Relaxed surfaces of GdPt2In (P63/mmc)

Miller indices refer to the conventional cell with roughly a = 4.6 Å, c = 9.1 Å. A slab's termination, or an adsorbate's site, needn't be the most stable one. Unless it was free, the lattice is the bulk crystal's, which may come from another functional.

A (0001) slab (2 Gd, 2 In and 4 Pt atoms, net moment 14.3 μB), relaxed in RPBE with the first 4 atoms held:
8
Lattice="4.6475 0 0 -2.3237 4.0248 0 0 0 23.1469" pbc="T T F"
Gd 0 2.683 6.672
Pt 2.324 1.342 7.78
In 0 0 8.758
Pt 0 2.683 9.592
Gd 2.324 1.342 11.048
Pt 0 2.683 12.53
In 0 0 13.688
Pt 2.324 1.342 13.814

A (0001) slab with C added as an adsorbate (1 C, 6 Gd, 6 In and 12 Pt atoms, net moment 42.3 μB), relaxed in RPBE with the first 12 atoms held:
25
Lattice="0 8.0497 0 -6.9712 4.0248 0 0 0 23.1469" pbc="T T F"
Pt -2.324 1.342 6.826
Pt -4.647 5.366 6.826
Pt 0 5.366 6.826
In 0 0 6.953
In -2.324 4.025 6.953
In -4.647 8.05 6.953
Pt -4.647 2.683 8.113
Pt 0 2.683 8.113
Pt -2.324 6.708 8.113
Gd -2.324 1.342 9.592
Gd -4.647 5.366 9.592
Gd 0 5.366 9.592
Pt -0.006 2.641 11.037
Pt -2.363 6.724 11.037
Pt -4.66 10.726 11.045
In -2.289 4.045 11.9
In -4.696 8.042 11.875
In -0.031 8.012 11.875
Pt -4.749 5.392 12.785
Pt -2.353 9.291 12.785
Pt -6.74 9.525 12.915
Gd -4.486 2.777 13.968
Gd -0.182 2.574 14.079
C -1.141 4.708 14.112
Gd -2.509 6.605 14.079

A (0001) slab with CH3 added as an adsorbate (1 C, 6 Gd, 3 H, 6 In and 12 Pt atoms, net moment 42.3 μB), relaxed in RPBE with the first 12 atoms held:
28
Lattice="0 8.0497 0 -6.9712 4.0248 0 0 0 23.1469" pbc="T T F"
Pt -2.324 1.342 6.826
Pt -4.647 5.366 6.826
Pt 0 5.366 6.826
In 0 0 6.953
In -2.324 4.025 6.953
In -4.647 8.05 6.953
Pt -4.647 2.683 8.113
Pt 0 2.683 8.113
Pt -2.324 6.708 8.113
Gd -2.324 1.342 9.592
Gd -4.647 5.366 9.592
Gd 0 5.366 9.592
Pt 0 2.683 11.009
Pt -4.647 2.683 11.053
Pt -2.324 6.708 11.053
In 0 0.024 11.894
In -2.303 4.013 11.894
In -4.668 8.038 11.894
Pt -4.633 5.358 12.825
Pt 0 5.384 12.825
Pt -2.339 9.383 12.825
Gd -4.647 2.683 13.957
Gd -2.324 6.708 13.957
Gd 0 2.683 14.15
C 0 2.683 16.614
H -0.155 1.674 17.048
H -0.797 3.322 17.048
H -6.019 7.079 17.048
